Relaxed structures from a DFT study of Zn on Al's site at the top of the slip by 1/6[11-2] on (111) in Al (Fm-3m)

They can include metastable forms and reference structures, such as a clean host or a free molecule. Learned potentials proposed many of the starting structures, and made any amorphous part.

A guest at one site (Al119Zn), relaxed in r2SCAN with the slip held:
120
Lattice="8.4746 -4.8928 0 0 9.7857 0 -0.5367 1.3211 23.1766" pbc="T T T"
Al 5.65 -1.631 1.099
Al 1.412 0.815 1.099
Al 4.238 0.815 1.099
Al 7.063 0.815 1.1
Al 0 3.262 1.1
Al 2.825 3.262 1.099
Al 5.65 3.262 1.1
Al 1.412 5.709 1.099
Al 4.237 5.709 1.1
Al 7.062 5.708 1.099
Al 0 8.155 1.1
Al 2.825 8.155 1.099
Al 4.238 -0.816 3.405
Al 7.063 -0.816 3.406
Al 0 1.631 3.405
Al 2.825 1.631 3.405
Al 5.651 1.631 3.406
Al 1.412 4.078 3.406
Al 4.238 4.078 3.406
Al 7.062 4.077 3.406
Al 0 6.524 3.406
Al 2.824 6.524 3.406
Al 5.65 6.524 3.406
Al 1.412 8.97 3.405
Al 7.063 -2.449 5.717
Al 2.825 0.001 5.717
Al 5.652 -0.001 5.717
Al 1.413 2.446 5.717
Al 4.238 2.447 5.717
Al 7.062 2.446 5.719
Al 0 4.893 5.718
Al 2.825 4.895 5.717
Al 5.649 4.892 5.719
Al 1.411 7.341 5.717
Al 4.238 7.339 5.718
Al -0.001 9.785 5.717
Al 5.651 -1.632 8.025
Al 1.415 0.817 8.027
Al 4.237 0.817 8.023
Al 7.06 0.816 8.029
Al 0 3.259 8.025
Al 2.826 3.26 8.023
Al 5.649 3.261 8.029
Al 1.412 5.71 8.024
Al 4.237 5.706 8.029
Al 7.064 5.706 8.031
Al -0.001 8.158 8.031
Al 2.823 8.156 8.025
Al 4.236 -0.816 10.33
Al 7.062 -0.818 10.341
Al 0.018 1.628 10.349
Zn 2.834 1.636 10.3
Al 5.635 1.629 10.347
Al 1.411 4.077 10.33
Al 4.228 4.065 10.347
Al 7.06 4.076 10.349
Al -0.005 6.529 10.343
Al 2.822 6.524 10.341
Al 5.652 6.517 10.343
Al 1.419 8.988 10.349
Al 5.113 -1.935 12.72
Al 7.943 -1.943 12.723
Al 0.859 0.496 12.744
Al 3.69 0.519 12.69
Al 6.525 0.507 12.723
Al 2.295 2.936 12.689
Al 7.939 2.949 12.732
Al 5.124 2.958 12.736
Al 0.88 5.395 12.719
Al 3.702 5.397 12.722
Al 6.524 5.401 12.732
Al 2.289 7.85 12.723
Al 7.936 -3.57 15.048
Al 3.701 -1.121 15.033
Al 6.526 -1.124 15.04
Al 2.289 1.322 15.031
Al 5.11 1.319 15.039
Al 7.938 1.319 15.042
Al 0.88 3.765 15.034
Al 3.698 3.766 15.039
Al 6.526 3.768 15.049
Al 2.29 6.214 15.04
Al 5.112 6.215 15.042
Al 0.876 8.658 15.047
Al 2.289 -0.309 17.349
Al 5.113 -0.31 17.349
Al 7.939 -0.311 17.348
Al 0.877 2.137 17.349
Al 3.7 2.136 17.35
Al 6.525 2.135 17.35
Al 2.288 4.583 17.349
Al 5.112 4.583 17.35
Al 3.7 7.031 17.348
Al 6.524 -2.755 17.351
Al 7.938 4.583 17.353
Al 0.876 7.028 17.351
Al 5.113 -1.941 19.66
Al 7.938 -1.941 19.659
Al 0.876 0.506 19.659
Al 3.701 0.506 19.66
Al 6.526 0.505 19.659
Al 2.288 2.952 19.66
Al 5.113 2.952 19.659
Al 7.938 2.952 19.661
Al 0.875 5.398 19.66
Al 3.7 5.399 19.659
Al 6.525 5.399 19.66
Al 2.288 7.845 19.659
Al 7.938 -3.572 21.966
Al 3.7 -1.125 21.966
Al 6.526 -1.125 21.966
Al 2.288 1.321 21.966
Al 5.113 1.321 21.966
Al 7.938 1.321 21.967
Al 0.876 3.767 21.966
Al 3.701 3.767 21.966
Al 6.526 3.767 21.967
Al 2.288 6.214 21.966
Al 5.113 6.214 21.967
Al 0.876 8.661 21.966

A guest at one site (Al119Zn), relaxed in r2SCAN with the slip held:
120
Lattice="8.4746 -4.8928 0 0 9.7857 0 -0.5367 1.3211 23.1766" pbc="T T T"
Al 5.65 -1.631 1.099
Al 1.413 0.815 1.098
Al 4.238 0.815 1.099
Al 7.062 0.815 1.098
Al 0 3.263 1.099
Al 2.825 3.262 1.099
Al 5.649 3.262 1.098
Al 1.412 5.709 1.098
Al 4.237 5.708 1.098
Al 7.062 5.708 1.099
Al 0 8.154 1.099
Al 2.825 8.154 1.099
Al 4.238 -0.816 3.406
Al 7.063 -0.816 3.406
Al 0 1.631 3.407
Al 2.825 1.631 3.407
Al 5.649 1.63 3.406
Al 1.412 4.078 3.407
Al 4.237 4.077 3.406
Al 7.062 4.077 3.407
Al 0 6.524 3.406
Al 2.825 6.524 3.405
Al 5.65 6.523 3.406
Al 1.412 8.971 3.407
Al 7.063 -2.447 5.716
Al 2.822 0.002 5.719
Al 5.649 0 5.717
Al 1.413 2.443 5.719
Al 4.237 2.446 5.716
Al 7.062 2.447 5.718
Al 0.001 4.892 5.717
Al 2.824 4.892 5.717
Al 5.65 4.892 5.718
Al 1.412 7.34 5.716
Al 4.237 7.34 5.717
Al 0.003 9.787 5.72
Al 5.649 -1.631 8.024
Zn 1.413 0.816 8.01
Al 4.229 0.816 8.022
Al 7.062 0.816 8.023
Al 0.004 3.254 8.023
Al 2.821 3.254 8.023
Al 5.65 3.262 8.024
Al 1.412 5.707 8.024
Al 4.237 5.708 8.023
Al 7.071 5.708 8.024
Al 0.004 8.163 8.024
Al 2.82 8.162 8.022
Al 4.235 -0.815 10.34
Al 7.062 -0.816 10.337
Al 0.005 1.629 10.33
Al 2.82 1.628 10.333
Al 5.649 1.632 10.338
Al 1.412 4.075 10.34
Al 4.238 4.076 10.338
Al 7.065 4.079 10.34
Al 0.001 6.525 10.338
Al 2.825 6.524 10.338
Al 5.651 6.523 10.339
Al 1.413 8.975 10.33
Al 5.113 -1.94 12.725
Al 7.938 -1.942 12.723
Al 0.875 0.505 12.72
Al 3.7 0.507 12.727
Al 6.525 0.507 12.725
Al 2.289 2.951 12.726
Al 5.113 2.952 12.726
Al 7.937 2.952 12.725
Al 0.877 5.398 12.725
Al 3.702 5.398 12.725
Al 6.525 5.398 12.725
Al 2.288 7.846 12.723
Al 7.938 -3.572 15.042
Al 3.701 -1.126 15.043
Al 6.526 -1.125 15.042
Al 2.287 1.32 15.044
Al 5.113 1.321 15.043
Al 7.938 1.321 15.043
Al 0.876 3.768 15.043
Al 3.701 3.768 15.043
Al 6.525 3.768 15.043
Al 2.289 6.214 15.042
Al 5.113 6.214 15.043
Al 0.876 8.66 15.042
Al 6.525 -2.756 17.35
Al 5.113 -0.31 17.35
Al 7.938 -0.31 17.35
Al 3.701 2.137 17.35
Al 2.288 4.583 17.35
Al 0.876 7.029 17.35
Al 2.288 -0.31 17.351
Al 0.876 2.136 17.351
Al 6.525 2.136 17.351
Al 5.113 4.583 17.351
Al 7.938 4.583 17.35
Al 3.701 7.029 17.35
Al 5.113 -1.941 19.66
Al 7.938 -1.941 19.66
Al 0.876 0.506 19.66
Al 3.701 0.506 19.66
Al 6.525 0.506 19.66
Al 2.288 2.952 19.659
Al 5.113 2.952 19.66
Al 7.938 2.952 19.66
Al 0.876 5.399 19.66
Al 3.701 5.398 19.66
Al 6.525 5.398 19.66
Al 2.288 7.845 19.66
Al 7.938 -3.572 21.966
Al 3.701 -1.125 21.966
Al 6.525 -1.125 21.967
Al 2.288 1.321 21.966
Al 5.113 1.321 21.967
Al 7.938 1.322 21.967
Al 0.876 3.767 21.966
Al 3.701 3.768 21.967
Al 6.525 3.768 21.966
Al 2.288 6.214 21.967
Al 5.113 6.214 21.966
Al 0.875 8.66 21.966

A guest at one site (Al119Zn), relaxed in r2SCAN with the slip held:
120
Lattice="8.4746 -4.8928 0 0 9.7857 0 -0.5367 1.3211 23.1766" pbc="T T T"
Al 5.65 -1.631 1.099
Al 1.412 0.816 1.102
Al 4.238 0.815 1.1
Al 7.063 0.815 1.099
Al 0 3.262 1.101
Al 2.824 3.262 1.102
Al 5.649 3.261 1.099
Al 1.412 5.708 1.1
Al 4.237 5.708 1.099
Al 7.062 5.708 1.1
Al 0 8.155 1.099
Al 2.825 8.155 1.099
Al 4.237 -0.814 3.407
Al 7.062 -0.815 3.405
Al 0.004 1.633 3.412
Al 2.821 1.633 3.412
Al 5.649 1.631 3.407
Al 1.413 4.073 3.412
Al 4.237 4.077 3.406
Al 7.063 4.078 3.407
Al 0.001 6.523 3.406
Al 2.824 6.523 3.406
Al 5.651 6.524 3.407
Al 1.412 8.97 3.406
Al 7.07 -2.447 5.715
Al 2.821 0.007 5.715
Al 5.65 0 5.715
Zn 1.412 2.446 5.715
Al 4.23 2.447 5.714
Al 7.062 2.446 5.715
Al 0.004 4.886 5.715
Al 2.821 4.886 5.715
Al 5.65 4.893 5.715
Al 1.413 7.339 5.715
Al 4.237 7.339 5.715
Al 0.004 9.792 5.715
Al 5.651 -1.631 8.021
Al 1.412 0.82 8.016
Al 4.237 0.816 8.022
Al 7.062 0.814 8.021
Al 0.004 3.26 8.016
Al 2.821 3.26 8.015
Al 5.649 3.262 8.021
Al 1.412 5.708 8.022
Al 4.237 5.707 8.02
Al 7.063 5.709 8.022
Al 0.001 8.156 8.021
Al 2.824 8.156 8.021
Al 4.236 -0.816 10.339
Al 7.062 -0.815 10.338
Al 0.001 1.631 10.338
Al 2.824 1.631 10.338
Al 5.649 1.632 10.339
Al 1.412 4.077 10.337
Al 4.238 4.077 10.338
Al 7.063 4.078 10.339
Al -0.001 6.523 10.339
Al 2.826 6.523 10.339
Al 5.65 6.524 10.339
Al 1.413 8.97 10.338
Al 5.113 -1.941 12.726
Al 7.937 -1.941 12.726
Al 0.876 0.505 12.726
Al 3.701 0.506 12.726
Al 6.525 0.506 12.726
Al 2.288 2.952 12.727
Al 5.113 2.952 12.726
Al 7.938 2.952 12.726
Al 0.876 5.399 12.726
Al 3.701 5.399 12.726
Al 6.525 5.398 12.725
Al 2.288 7.845 12.726
Al 7.938 -3.572 15.043
Al 3.701 -1.126 15.042
Al 6.525 -1.125 15.042
Al 2.288 1.321 15.043
Al 5.113 1.321 15.042
Al 7.938 1.321 15.042
Al 0.876 3.767 15.043
Al 3.701 3.768 15.042
Al 6.525 3.767 15.043
Al 2.288 6.214 15.042
Al 5.113 6.214 15.043
Al 0.876 8.66 15.042
Al 7.938 -0.31 17.35
Al 0.876 2.137 17.35
Al 2.288 4.583 17.35
Al 6.525 -2.756 17.35
Al 2.288 -0.31 17.35
Al 5.113 -0.31 17.35
Al 3.701 2.137 17.35
Al 6.525 2.137 17.35
Al 5.113 4.583 17.35
Al 7.938 4.583 17.35
Al 0.876 7.029 17.35
Al 3.701 7.029 17.35
Al 5.113 -1.941 19.66
Al 7.938 -1.941 19.66
Al 0.876 0.505 19.66
Al 3.701 0.506 19.66
Al 6.525 0.506 19.66
Al 2.288 2.952 19.66
Al 5.113 2.952 19.66
Al 7.938 2.952 19.66
Al 0.876 5.398 19.66
Al 3.701 5.399 19.661
Al 6.526 5.399 19.66
Al 2.288 7.845 19.66
Al 7.938 -3.572 21.966
Al 3.701 -1.125 21.965
Al 6.525 -1.125 21.966
Al 2.288 1.321 21.966
Al 5.113 1.321 21.966
Al 7.938 1.321 21.967
Al 0.876 3.768 21.966
Al 3.701 3.767 21.967
Al 6.526 3.767 21.965
Al 2.288 6.214 21.966
Al 5.113 6.214 21.966
Al 0.876 8.661 21.966

A guest at one site (Al119Zn), relaxed in r2SCAN with the slip held:
120
Lattice="8.4746 -4.8928 0 0 9.7857 0 -0.5367 1.3211 23.1766" pbc="T T T"
Al 5.65 -1.63 1.1
Al 1.416 0.818 1.105
Al 4.234 0.817 1.105
Al 7.061 0.815 1.1
Al 0 3.262 1.099
Al 2.825 3.258 1.105
Al 5.649 3.262 1.099
Al 1.413 5.708 1.1
Al 4.237 5.708 1.1
Al 7.063 5.708 1.101
Al 0 8.156 1.101
Al 2.825 8.155 1.099
Al 4.233 -0.809 3.405
Al 7.062 -0.815 3.405
Al 0.008 1.631 3.405
Zn 2.825 1.631 3.406
Al 5.642 1.631 3.405
Al 1.416 4.071 3.405
Al 4.233 4.071 3.405
Al 7.062 4.077 3.405
Al 0 6.524 3.405
Al 2.825 6.524 3.405
Al 5.65 6.524 3.405
Al 1.417 8.977 3.405
Al 7.063 -2.446 5.713
Al 2.825 0.004 5.708
Al 5.65 0 5.714
Al 1.416 2.444 5.708
Al 4.234 2.444 5.708
Al 7.062 2.446 5.713
Al 0 4.892 5.713
Al 2.825 4.893 5.714
Al 5.649 4.892 5.712
Al 1.413 7.34 5.713
Al 4.237 7.34 5.713
Al 0 9.786 5.714
Al 5.649 -1.631 8.022
Al 1.413 0.816 8.02
Al 4.237 0.815 8.02
Al 7.061 0.816 8.022
Al 0 3.262 8.021
Al 2.825 3.261 8.02
Al 5.65 3.262 8.021
Al 1.412 5.708 8.022
Al 4.237 5.708 8.022
Al 7.063 5.709 8.022
Al 0.001 8.155 8.022
Al 2.825 8.155 8.021
Al 4.237 -0.816 10.34
Al 7.061 -0.815 10.34
Al 0 1.632 10.339
Al 2.825 1.631 10.34
Al 5.65 1.631 10.34
Al 1.412 4.078 10.34
Al 4.238 4.078 10.34
Al 7.063 4.078 10.34
Al 0 6.524 10.34
Al 2.825 6.523 10.34
Al 5.65 6.524 10.34
Al 1.412 8.97 10.339
Al 5.113 -1.941 12.725
Al 7.938 -1.941 12.725
Al 0.876 0.506 12.725
Al 3.701 0.506 12.726
Al 6.526 0.506 12.725
Al 2.288 2.952 12.726
Al 5.113 2.952 12.725
Al 7.938 2.952 12.726
Al 0.876 5.398 12.725
Al 3.701 5.398 12.725
Al 6.525 5.398 12.726
Al 2.288 7.845 12.725
Al 7.938 -3.572 15.042
Al 3.701 -1.125 15.042
Al 6.526 -1.125 15.043
Al 2.288 1.321 15.042
Al 5.113 1.321 15.042
Al 7.938 1.321 15.043
Al 0.876 3.767 15.042
Al 3.701 3.767 15.042
Al 6.525 3.767 15.043
Al 2.288 6.214 15.042
Al 5.113 6.214 15.043
Al 0.876 8.661 15.043
Al 6.526 -2.756 17.35
Al 2.288 -0.31 17.351
Al 5.113 -0.31 17.351
Al 7.937 -0.31 17.351
Al 0.876 2.136 17.35
Al 3.7 2.136 17.351
Al 6.526 2.136 17.351
Al 2.288 4.583 17.351
Al 5.114 4.583 17.351
Al 7.938 4.583 17.351
Al 0.876 7.03 17.351
Al 3.701 7.03 17.351
Al 5.113 -1.941 19.659
Al 7.938 -1.941 19.66
Al 0.876 0.505 19.66
Al 3.701 0.505 19.66
Al 6.526 0.506 19.66
Al 2.288 2.952 19.66
Al 5.113 2.952 19.66
Al 7.938 2.952 19.659
Al 0.875 5.399 19.66
Al 3.701 5.399 19.66
Al 6.525 5.398 19.659
Al 2.288 7.845 19.66
Al 7.938 -3.572 21.968
Al 3.701 -1.125 21.967
Al 6.526 -1.126 21.967
Al 2.288 1.322 21.969
Al 5.113 1.321 21.967
Al 7.939 1.321 21.967
Al 0.876 3.767 21.969
Al 3.7 3.767 21.969
Al 6.525 3.767 21.967
Al 2.288 6.214 21.968
Al 5.112 6.213 21.967
Al 0.876 8.661 21.967

A guest at one site (Al119Zn), relaxed in r2SCAN with the slip held:
120
Lattice="8.4746 -4.8928 0 0 9.7857 0 -0.5367 1.3211 23.1766" pbc="T T T"
Al 5.65 -1.631 1.099
Zn 1.413 0.816 1.099
Al 4.23 0.815 1.099
Al 7.062 0.816 1.099
Al 0.004 3.256 1.099
Al 2.821 3.255 1.099
Al 5.65 3.262 1.099
Al 1.412 5.708 1.099
Al 4.237 5.708 1.099
Al 7.07 5.708 1.099
Al 0.004 8.161 1.099
Al 2.821 8.161 1.099
Al 4.237 -0.815 3.405
Al 7.062 -0.816 3.403
Al 0.004 1.629 3.399
Al 2.821 1.629 3.399
Al 5.649 1.631 3.403
Al 1.412 4.077 3.404
Al 4.237 4.076 3.403
Al 7.062 4.077 3.405
Al 0.001 6.525 3.403
Al 2.824 6.525 3.403
Al 5.651 6.524 3.403
Al 1.412 8.975 3.399
Al 7.062 -2.446 5.713
Al 2.824 0 5.712
Al 5.649 0 5.714
Al 1.412 2.446 5.712
Al 4.238 2.446 5.713
Al 7.063 2.447 5.714
Al 0 4.893 5.714
Al 2.825 4.893 5.714
Al 5.65 4.893 5.714
Al 1.412 7.339 5.713
Al 4.237 7.339 5.714
Al 0.001 9.786 5.712
Al 5.649 -1.631 8.022
Al 1.412 0.815 8.022
Al 4.238 0.815 8.022
Al 7.062 0.815 8.023
Al 0 3.262 8.022
Al 2.825 3.262 8.022
Al 5.65 3.262 8.023
Al 1.412 5.708 8.023
Al 4.237 5.708 8.023
Al 7.062 5.709 8.022
Al 0 8.154 8.022
Al 2.825 8.154 8.022
Al 4.238 -0.816 10.339
Al 7.062 -0.816 10.339
Al 0 1.631 10.339
Al 2.825 1.631 10.339
Al 5.65 1.631 10.34
Al 1.413 4.078 10.339
Al 4.237 4.077 10.339
Al 7.062 4.077 10.339
Al 0 6.523 10.339
Al 2.825 6.523 10.339
Al 5.649 6.524 10.339
Al 1.412 8.97 10.339
Al 5.113 -1.941 12.726
Al 7.938 -1.941 12.725
Al 0.876 0.506 12.725
Al 3.701 0.506 12.725
Al 6.525 0.506 12.726
Al 2.288 2.952 12.725
Al 5.113 2.952 12.726
Al 7.938 2.952 12.725
Al 0.876 5.398 12.725
Al 3.701 5.398 12.726
Al 6.525 5.398 12.725
Al 2.288 7.845 12.725
Al 7.938 -3.572 15.043
Al 3.701 -1.125 15.043
Al 6.525 -1.125 15.043
Al 2.288 1.321 15.043
Al 5.113 1.321 15.043
Al 7.938 1.321 15.043
Al 0.876 3.767 15.043
Al 3.701 3.768 15.043
Al 6.526 3.768 15.043
Al 2.288 6.214 15.043
Al 5.113 6.214 15.043
Al 0.875 8.66 15.043
Al 6.525 2.137 17.35
Al 3.701 7.029 17.35
Al 6.525 -2.756 17.35
Al 2.288 -0.31 17.351
Al 5.113 -0.31 17.35
Al 7.938 -0.309 17.351
Al 0.876 2.137 17.351
Al 3.701 2.136 17.351
Al 2.288 4.583 17.351
Al 5.113 4.583 17.35
Al 7.938 4.583 17.351
Al 0.876 7.03 17.35
Al 5.114 -1.941 19.661
Al 7.939 -1.941 19.662
Al 0.876 0.506 19.663
Al 3.701 0.506 19.661
Al 6.526 0.505 19.66
Al 2.287 2.952 19.662
Al 5.112 2.952 19.661
Al 7.938 2.952 19.661
Al 0.876 5.398 19.661
Al 3.7 5.398 19.661
Al 6.525 5.399 19.661
Al 2.288 7.845 19.66
Al 7.942 -3.569 21.973
Al 3.701 -1.124 21.968
Al 6.526 -1.126 21.967
Al 2.284 1.323 21.972
Al 5.112 1.321 21.968
Al 7.938 1.32 21.968
Al 0.876 3.763 21.972
Al 3.7 3.768 21.967
Al 6.526 3.769 21.968
Al 2.288 6.213 21.968
Al 5.114 6.214 21.968
Al 0.876 8.661 21.967
